Relaxed structures from a DFT study of gaseous SiH3(NEt2); name: (diethylamino)silane

They can include metastable forms and fragments. An ion may have rearranged or come apart. Learned potentials proposed many of the starting structures.

The neutral form of SiH3(NEt2) (4 C, 13 H, 1 N and 1 Si atoms, singlet), relaxed in ωB97X-D3(BJ):
19
pbc="F F F"
Si -0.467 0.137 -2.178
H 0.659 -0.346 -3.021
H -1.734 -0.55 -2.544
H -0.655 1.59 -2.487
C 1.529 1.311 0.607
C 1.257 -0.046 -0.045
N -0.104 -0.221 -0.539
C -1.174 -0.197 0.454
C -1.068 -1.312 1.492
H 0.919 1.459 1.512
H 1.303 2.134 -0.091
H 2.587 1.393 0.905
H 1.941 -0.184 -0.898
H 1.501 -0.854 0.667
H -1.224 0.782 0.97
H -2.13 -0.302 -0.085
H -1.948 -1.301 2.154
H -1.014 -2.295 0.999
H -0.177 -1.199 2.129

The cation of SiH3(NEt2) (4 C, 13 H, 1 N and 1 Si atoms, charge +1, doublet), relaxed in ωB97X-D3(BJ):
19
pbc="F F F"
Si 1.665 -0.312 -1.178
H 1.092 -0.595 -2.51
H 2.412 0.958 -1.122
H 2.338 -1.46 -0.548
C -0.118 2.237 0.834
C -0.522 1.259 -0.286
N 0.196 0.009 -0.138
C -0.307 -0.982 0.792
C -0.952 -2.14 0.011
H 0.956 2.466 0.789
H -0.681 3.17 0.694
H -0.359 1.831 1.827
H -1.602 1.044 -0.236
H -0.284 1.689 -1.272
H 0.546 -1.359 1.381
H -1.033 -0.508 1.469
H -1.33 -2.877 0.734
H -1.794 -1.784 -0.6
H -0.222 -2.645 -0.64
